Relaxed structures from a DFT study of these cases:
- MoCl5 adsorbed on a full inhibitor layer of butyl(dimethylamino)dimethylsilane (bound by SiMe2(nBu)(NMe2) + H* → SiC6H15* + C2H7N; 2.1 per nm²) on amorphous SiO2 with 4.1 OH per nm²
- the reaction O-H* + MoCl5 → O-MoCl4* + HCl at a full inhibitor layer of butyl(dimethylamino)dimethylsilane (bound by SiMe2(nBu)(NMe2) + H* → SiC6H15* + C2H7N; 2.1 per nm²) on amorphous SiO2 with 4.1 OH per nm²
- the reaction O-[C6H15Si]* + MoCl5 → O-MoCl4* + [C6H15Si]Cl at a full inhibitor layer of butyl(dimethylamino)dimethylsilane (bound by SiMe2(nBu)(NMe2) + H* → SiC6H15* + C2H7N; 2.1 per nm²) on amorphous SiO2 with 4.1 OH per nm²
- MoCl5 adsorbed on a full inhibitor layer of butyl(dimethylamino)dimethylsilane (bound by SiMe2(nBu)(NMe2) + H* → SiC6H15* + C2H7N; 2.1 per nm²), less one molecule per cell, on amorphous SiO2 with 4.1 OH per nm²
- the reaction O-H* + MoCl5 → O-MoCl4* + HCl at a full inhibitor layer of butyl(dimethylamino)dimethylsilane (bound by SiMe2(nBu)(NMe2) + H* → SiC6H15* + C2H7N; 2.1 per nm²), less one molecule per cell, on amorphous SiO2 with 4.1 OH per nm²
- the reaction O-[C6H15Si]* + MoCl5 → O-MoCl4* + [C6H15Si]Cl at a full inhibitor layer of butyl(dimethylamino)dimethylsilane (bound by SiMe2(nBu)(NMe2) + H* → SiC6H15* + C2H7N; 2.1 per nm²), less one molecule per cell, on amorphous SiO2 with 4.1 OH per nm²

They can include metastable forms and reference structures, such as a clean host or a free molecule. Learned potentials proposed many of the starting structures, and made any amorphous part.

A slab (C12Cl4H39MoO60Si31, net moment 1 μB), relaxed in r2SCAN+rVV10 with the first 34 atoms held:
147
Lattice="12.0481 0 0 -0.1842 12.0409 0 0 0 30" pbc="T T F"
H 6.495 8.504 6
H 1.397 2.37 6.221
H 5.891 4.253 6.189
H 11.44 11.547 6.236
O 0.269 11.591 6.618
O 0.771 2.226 6.933
O 8.161 3.645 7.092
H 10.633 4.226 7.212
Si 6.606 3.958 7.436
Si 6.571 8.685 7.449
Si 0.771 0.764 7.654
O 7.192 10.182 7.744
H 2.94 4.14 7.884
Si 9.444 3.98 8.027
O 5.941 2.668 8.148
O 7.549 7.546 8.092
O 5.076 8.57 8.086
O 2.237 0.405 8.21
O 6.488 5.182 8.481
O 9.145 0.083 8.704
O 11.695 0.874 8.784
O 9.067 5.368 8.81
O 3.884 10.753 8.875
O 9.703 2.679 8.951
Si 7.654 6.183 8.968
Si 7.948 10.878 9.001
Si 3.326 0.06 9.346
Si 10.2 1.178 9.301
Si 4.285 9.267 9.312
O 8.806 9.659 9.647
O 2.968 8.441 9.835
O 6.863 11.426 10.101
O 5.329 9.28 10.562
O 2.308 11.819 10.685
Si 3.015 4.296 9.332
O 3.004 5.889 9.486
O 4.475 1.162 9.661
Si 5.365 2.513 9.663
O 4.385 3.743 9.993
O 1.801 3.577 10.132
O 7.326 6.451 10.528
Si 2.841 7.029 10.589
O 6.566 2.622 10.765
O 10.347 1.085 10.903
Si 9.188 9.474 11.218
O 1.395 6.819 11.294
O 10.661 10.036 11.478
O 11.743 3.261 11.558
O 4.127 7.041 11.593
Si 1.317 3.32 11.659
O 9.011 7.966 11.743
Si 7.089 11.488 11.706
Si 10.495 2.323 11.932
O 9.068 3.149 11.867
Si 4.964 8.407 11.923
O 7.978 0.851 12.024
Si 7.596 2.413 11.996
Si 7.664 7.082 11.974
Si 2.01 0.299 12.135
O 8.148 10.343 12.11
O 1.978 1.933 12.207
O 0.31 11.85 12.334
O 6.411 7.983 12.507
O 1.712 4.597 12.599
O 5.848 11.359 12.728
Si 1.163 6.131 12.756
Si 11.435 10.614 12.771
O 3.984 9.28 12.859
O 7.952 5.973 13.089
O 0.297 9.383 13.265
O 2.737 11.627 13.268
O 10.79 1.792 13.427
O 11.706 6.112 13.362
O 7.024 2.764 13.462
H 9.309 3.891 13.584
O 1.934 7.189 13.738
H 3.874 3.458 13.767
O 10.36 11.234 13.853
Si 3.364 10.292 13.966
H 7.834 10.136 14.203
Si 1.143 8.501 14.339
Si 10.219 0.68 14.438
Si 5.945 11.314 14.389
O 9.283 4.215 14.494
Si 8.574 5.674 14.564
O 8.701 1.058 14.759
C 3.825 3.157 14.815
Si 7.311 1.928 14.858
H 3.995 2.08 14.868
H 1.673 3.012 14.937
Si 11.307 6.506 14.925
O 9.711 6.779 14.932
O 2.273 9.513 14.884
O 7.16 10.357 14.853
O 4.551 10.733 14.944
O 6.202 0.765 14.97
H 5.663 8.069 14.967
H 4.625 6.635 15.101
H 4.655 3.64 15.337
H 2.305 4.598 15.303
O 0.033 7.893 15.337
C 2.494 3.529 15.45
O 7.45 5.625 15.705
C 5.197 7.375 15.669
O 11.002 0.755 15.9
O 11.785 5.369 15.931
H 7.372 3.796 16.084
O 7.18 2.848 16.152
H 4.497 7.95 16.28
Si 6.504 6.579 16.723
H 2.586 6.34 16.835
H 8.033 8.527 16.789
C 2.433 3.203 16.938
H 2.704 2.149 17.08
H 0.308 2.842 17.067
Cl 10.911 10.049 17.183
H 5.264 4.598 17.362
Si 0.433 5.227 17.444
H 3.199 3.781 17.465
C 7.607 7.838 17.522
Mo 10.555 0.223 17.583
C 1.058 3.471 17.559
C 1.839 6.442 17.625
H 1.479 7.473 17.627
C 5.762 5.386 17.941
H 8.431 7.363 18.059
Cl 8.287 11.558 18.058
H 7.042 8.438 18.241
Cl 9.88 2.312 18.303
H 7.581 4.298 18.417
H 10.238 5.084 18.497
H 4.958 5.903 18.481
H 1.051 3.168 18.611
H 2.346 6.266 18.579
H 10.921 6.713 18.622
C 11.156 5.646 18.681
C 6.727 4.743 18.941
H 5.681 2.882 19.103
Cl 0.109 0.252 19.165
H 7.142 5.512 19.603
H 11.475 5.434 19.705
C 6.055 3.659 19.779
H 7.843 2.569 20.33
H 5.176 4.087 20.274
C 6.985 3.041 20.813
H 6.475 2.28 21.406
H 7.367 3.799 21.501

A slab (C12H40O60Si31), relaxed in r2SCAN+rVV10 with the first 34 atoms held:
143
Lattice="12.0481 0 0 -0.1842 12.0409 0 0 0 30" pbc="T T F"
H 6.495 8.504 6
H 1.397 2.37 6.221
H 5.891 4.253 6.189
H 11.44 11.547 6.235
O 0.269 11.591 6.618
O 0.771 2.226 6.933
O 8.161 3.645 7.092
H 10.633 4.226 7.212
Si 6.606 3.958 7.436
Si 6.571 8.685 7.449
Si 0.771 0.764 7.654
O 7.192 10.182 7.744
H 2.94 4.14 7.884
Si 9.444 3.98 8.027
O 5.941 2.668 8.148
O 7.549 7.546 8.092
O 5.076 8.57 8.086
O 2.237 0.405 8.21
O 6.488 5.182 8.481
O 9.145 0.083 8.704
O 11.695 0.874 8.784
O 9.067 5.368 8.81
O 3.884 10.753 8.875
O 9.703 2.679 8.951
Si 7.654 6.183 8.968
Si 7.948 10.878 9.001
Si 3.326 0.06 9.346
Si 10.2 1.178 9.301
Si 4.285 9.267 9.312
O 8.806 9.659 9.647
O 2.968 8.441 9.835
O 6.863 11.426 10.101
O 5.329 9.28 10.562
O 2.308 11.819 10.685
Si 3.016 4.293 9.334
O 2.994 5.886 9.491
O 4.474 1.164 9.663
Si 5.368 2.514 9.667
O 4.391 3.748 9.991
O 1.811 3.57 10.145
O 7.313 6.457 10.522
Si 2.84 7.03 10.59
O 6.56 2.626 10.783
O 10.347 1.076 10.899
Si 9.19 9.473 11.216
O 1.398 6.825 11.306
O 10.673 10.009 11.471
O 11.747 3.253 11.559
O 4.127 7.042 11.592
Si 1.318 3.313 11.67
O 9.006 7.964 11.74
Si 7.094 11.489 11.706
Si 10.498 2.311 11.932
O 9.077 3.151 11.855
Si 4.966 8.407 11.923
O 7.981 0.852 12.022
Si 7.609 2.415 12.002
Si 7.661 7.083 11.967
Si 2.005 0.291 12.138
O 8.15 10.342 12.107
O 1.978 1.925 12.225
O 0.311 11.828 12.335
O 6.404 7.97 12.519
O 1.709 4.595 12.612
O 5.848 11.367 12.726
Si 1.163 6.132 12.763
Si 11.431 10.594 12.773
O 3.993 9.268 12.877
O 7.955 5.957 13.065
O 0.293 9.364 13.282
O 2.734 11.617 13.268
O 10.783 1.775 13.416
O 11.707 6.127 13.372
O 7.08 2.76 13.489
H 9.329 3.881 13.598
O 1.937 7.176 13.758
O 10.346 11.199 13.838
H 4.931 5.596 13.857
Si 3.364 10.289 13.972
H 7.889 10.238 14.25
Si 1.141 8.488 14.355
Si 5.944 11.334 14.386
Si 10.284 0.658 14.471
O 9.313 4.234 14.497
Si 8.568 5.678 14.545
O 8.738 0.989 14.774
H 4.835 4.101 14.798
Si 7.379 1.889 14.865
C 4.727 5.187 14.851
Si 11.288 6.505 14.936
O 9.693 6.793 14.928
O 2.278 9.502 14.895
O 7.158 10.384 14.86
O 4.551 10.748 14.945
O 6.202 0.79 14.966
H 1.877 3.917 14.972
H 3.683 5.41 15.085
H 5.814 8.223 15.21
H 0.879 2.518 15.285
O 0.042 7.876 15.372
H 3.326 2.054 15.567
O 7.431 5.62 15.667
O 11.205 0.818 15.788
C 1.535 3.248 15.771
O 11.685 5.345 15.936
H 7.61 3.707 16.132
Si 5.85 5.941 16.129
O 7.3 2.793 16.184
C 5.625 7.779 16.188
C 2.757 2.542 16.369
H 4.602 8.037 16.477
H 10.966 0.35 16.59
H 3.439 3.283 16.803
Si 0.499 4.316 16.906
H 6.304 8.264 16.891
H 1.724 0.771 17.012
H 4.185 0.266 17.113
H 10.527 2.962 17.246
C 2.432 1.497 17.429
H 2.289 5.955 17.384
H 5.784 4.093 17.74
C 5.594 5.17 17.809
C 3.681 0.785 17.931
C 11.263 3.42 17.91
H 4.52 5.266 18.012
C 1.591 5.37 17.99
H 8.283 6.105 18.014
H 1.917 1.975 18.272
H 4.393 1.501 18.351
H 11.69 2.636 18.538
H 10.735 4.123 18.561
H 0.997 6.071 18.58
H 3.448 0.05 18.703
H 8.105 4.51 18.713
H 2.179 4.763 18.683
C 7.893 5.572 18.886
C 6.383 5.768 18.983
H 6.166 6.839 19.072
H 6.034 5.315 19.918
H 9.699 5.918 20.053
C 8.618 6.047 20.138
H 8.425 7.106 20.322
H 8.284 5.493 21.019

A slab (C12Cl5H40MoO60Si31, net moment 1 μB), relaxed in r2SCAN+rVV10 with the first 34 atoms held:
149
Lattice="12.0481 0 0 -0.1842 12.0409 0 0 0 30" pbc="T T F"
H 6.495 8.504 6
H 1.397 2.37 6.221
H 5.891 4.253 6.189
H 11.44 11.547 6.235
O 0.269 11.591 6.618
O 0.771 2.226 6.933
O 8.161 3.645 7.092
H 10.633 4.226 7.212
Si 6.606 3.958 7.436
Si 6.571 8.685 7.449
Si 0.771 0.764 7.654
O 7.192 10.182 7.744
H 2.94 4.14 7.884
Si 9.444 3.98 8.027
O 5.941 2.668 8.148
O 7.549 7.546 8.092
O 5.076 8.57 8.086
O 2.237 0.405 8.21
O 6.488 5.182 8.481
O 9.145 0.083 8.704
O 11.695 0.874 8.784
O 9.067 5.368 8.81
O 3.884 10.753 8.875
O 9.703 2.679 8.951
Si 7.654 6.183 8.968
Si 7.948 10.878 9.001
Si 3.326 0.06 9.346
Si 10.2 1.178 9.301
Si 4.285 9.267 9.312
O 8.806 9.659 9.647
O 2.968 8.441 9.835
O 6.863 11.426 10.101
O 5.329 9.28 10.562
O 2.308 11.819 10.685
Si 3.02 4.303 9.337
O 2.994 5.896 9.495
O 4.473 1.168 9.665
Si 5.374 2.517 9.672
O 4.395 3.754 9.988
O 1.817 3.6 10.168
O 7.288 6.475 10.508
Si 2.839 7.033 10.603
O 6.558 2.636 10.799
O 10.354 1.074 10.898
Si 9.185 9.467 11.217
O 1.41 6.802 11.348
O 10.675 9.994 11.467
O 11.751 3.259 11.562
O 4.124 7.051 11.605
Si 1.321 3.32 11.686
O 8.99 7.956 11.741
Si 7.104 11.498 11.706
O 9.092 3.162 11.839
Si 10.501 2.312 11.928
Si 4.961 8.421 11.929
O 7.985 0.864 12.022
Si 7.625 2.431 12.011
Si 7.633 7.085 11.956
Si 2.013 0.301 12.133
O 8.169 10.357 12.105
O 1.984 1.931 12.223
O 0.319 11.833 12.318
O 6.4 7.991 12.521
O 1.703 4.576 12.67
Si 11.446 10.594 12.75
O 5.865 11.365 12.729
Si 1.187 6.117 12.814
O 3.975 9.286 12.867
O 7.877 5.909 13.015
O 0.329 9.359 13.229
O 2.742 11.642 13.271
O 10.787 1.771 13.408
O 11.724 6.088 13.444
O 7.147 2.78 13.514
H 9.452 3.951 13.661
H 5.076 5.409 13.738
O 1.929 7.191 13.796
O 10.403 11.191 13.856
Si 3.383 10.32 13.97
Si 1.17 8.533 14.338
H 7.963 10.285 14.354
Si 5.976 11.337 14.393
Si 10.329 0.653 14.491
O 9.4 4.369 14.529
Si 8.5 5.73 14.504
C 4.798 5.051 14.733
O 9.573 6.956 14.725
O 8.792 0.995 14.8
H 4.934 3.967 14.75
Si 7.43 1.892 14.884
H 3.735 5.255 14.876
Si 11.139 6.647 14.862
O 2.28 9.551 14.896
O 7.16 10.363 14.877
O 4.576 10.76 14.934
O 6.247 0.798 14.955
H 5.712 8.153 15.136
O -0.023 7.984 15.331
O 7.422 5.66 15.666
O 11.164 0.789 15.861
H 11.992 0.323 15.994
Si 5.794 5.877 16.076
C 5.507 7.709 16.112
O 7.344 2.783 16.205
H 7.708 3.676 16.225
O 11.445 5.789 16.227
H 2.588 0.485 16.276
H 4.473 7.937 16.382
H 0.875 2.413 16.831
H 6.161 8.211 16.829
Cl 2.216 6.163 17.002
H 3.584 10.557 17.312
C 2.56 0.331 17.365
H 9.871 2.295 17.599
H 5.639 3.994 17.639
Mo 0.083 6.908 17.576
H 1.449 11.826 17.583
H 4.505 12.037 17.576
H 3.364 2.295 17.685
C 5.486 5.076 17.725
C 3.565 11.529 17.804
C 1.207 2.45 17.876
H 4.41 5.202 17.889
Cl 9.996 7.731 17.963
C 2.527 1.692 18.059
H 1.357 3.513 18.094
Cl 0.955 8.942 18.06
H 8.257 5.336 18.199
H 11.155 11.627 18.333
H 10.359 3.809 18.373
C 10.248 2.733 18.525
C 6.251 5.615 18.942
H 6.302 6.71 18.917
H 3.531 11.358 18.883
Si 11.851 1.931 19.005
H 7.588 3.949 19.035
H 2.723 1.55 19.128
C 7.656 5.041 19.067
C 11.625 0.098 19.254
H 9.499 2.582 19.303
Cl 0.151 5.845 19.52
H 0.298 11.672 19.646
H 5.697 5.368 19.854
H 10.644 11.974 19.983
C 8.354 5.479 20.346
H 9.352 5.045 20.432
H 8.461 6.565 20.382
Cl 0.332 2.652 20.896
H 7.781 5.171 21.224

A slab (C6Cl4H25MoO60Si30, net moment 1 μB), relaxed in r2SCAN+rVV10 with the first 34 atoms held:
126
Lattice="12.0481 0 0 -0.1842 12.0409 0 0 0 30" pbc="T T F"
H 6.495 8.504 6
H 1.397 2.37 6.221
H 5.891 4.253 6.189
H 11.44 11.547 6.235
O 0.269 11.591 6.618
O 0.771 2.226 6.933
O 8.161 3.645 7.092
H 10.633 4.226 7.212
Si 6.606 3.958 7.436
Si 6.571 8.685 7.449
Si 0.771 0.764 7.654
O 7.192 10.182 7.744
H 2.94 4.14 7.884
Si 9.444 3.98 8.027
O 5.941 2.668 8.148
O 7.549 7.546 8.092
O 5.076 8.57 8.086
O 2.237 0.405 8.21
O 6.488 5.182 8.481
O 9.145 0.083 8.704
O 11.695 0.874 8.784
O 9.067 5.368 8.81
O 3.884 10.753 8.875
O 9.703 2.679 8.951
Si 7.654 6.183 8.968
Si 7.948 10.878 9.001
Si 3.326 0.06 9.346
Si 10.2 1.178 9.301
Si 4.285 9.267 9.312
O 8.806 9.659 9.647
O 2.968 8.441 9.835
O 6.863 11.426 10.101
O 5.329 9.28 10.562
O 2.308 11.819 10.685
Si 3.025 4.3 9.334
O 3.019 5.895 9.475
O 4.474 1.165 9.662
Si 5.372 2.512 9.671
O 4.395 3.748 9.991
O 1.816 3.611 10.167
O 7.313 6.459 10.521
Si 2.852 7.028 10.584
O 6.551 2.623 10.803
O 10.338 1.069 10.899
Si 9.192 9.472 11.214
O 1.409 6.806 11.296
O 11.736 3.247 11.531
O 10.679 10.005 11.456
O 4.13 7.044 11.593
Si 1.303 3.316 11.677
O 9.01 7.961 11.742
Si 7.095 11.482 11.708
O 9.073 3.155 11.841
Si 10.487 2.311 11.924
Si 4.968 8.412 11.926
O 7.972 0.848 12.038
Si 7.612 2.413 12.015
Si 7.661 7.085 11.964
Si 2.005 0.297 12.135
O 8.159 10.343 12.1
O 1.976 1.932 12.219
O 0.305 11.845 12.32
O 6.406 7.968 12.516
O 1.643 4.587 12.661
O 5.852 11.343 12.727
Si 1.141 6.136 12.752
Si 11.427 10.609 12.753
O 3.983 9.266 12.874
O 7.953 5.944 13.052
O 0.304 9.378 13.248
O 11.648 6.184 13.308
O 2.73 11.617 13.264
O 10.773 1.798 13.413
O 7.136 2.764 13.521
H 5.085 5.452 13.471
H 9.351 3.85 13.677
O 1.893 7.171 13.769
O 10.339 11.201 13.814
Si 3.368 10.297 13.97
Si 1.135 8.517 14.337
H 4.925 3.964 14.411
C 4.781 5.046 14.437
H 7.988 10.35 14.431
Si 5.958 11.31 14.389
Si 10.342 0.655 14.485
O 9.341 4.27 14.547
H 3.709 5.232 14.549
Si 8.504 5.667 14.551
O 8.799 0.991 14.821
Si 11.21 6.615 14.827
O 6.249 0.77 14.945
Si 7.426 1.868 14.888
O 9.624 6.806 14.944
O 2.277 9.505 14.889
O 7.134 10.32 14.872
O 4.556 10.746 14.942
H 5.754 8.148 15.099
O -0.014 7.922 15.331
O 7.342 5.599 15.642
O 11.31 0.624 15.759
O 11.743 5.386 15.811
Si 5.679 5.808 15.878
C 5.39 7.634 15.99
H 4.324 7.854 16.097
H 11.671 1.426 16.159
O 7.307 2.754 16.214
H 7.604 3.671 16.215
Cl 1.218 2.97 16.712
H 5.907 8.079 16.842
H 5.219 3.856 17.292
C 5.118 4.938 17.426
H 4.035 5.126 17.431
Mo 11.84 4.673 17.46
Cl 10.333 3.114 18.052
H 7.79 5.197 18.207
Cl 10.471 6.31 18.332
C 5.717 5.354 18.774
H 7.113 3.728 18.881
Cl 1.395 5.281 18.914
H 5.725 6.447 18.87
C 7.128 4.818 18.993
H 5.076 4.988 19.584
C 7.696 5.193 20.353
H 8.699 4.788 20.492
H 7.758 6.277 20.467
H 7.065 4.81 21.159
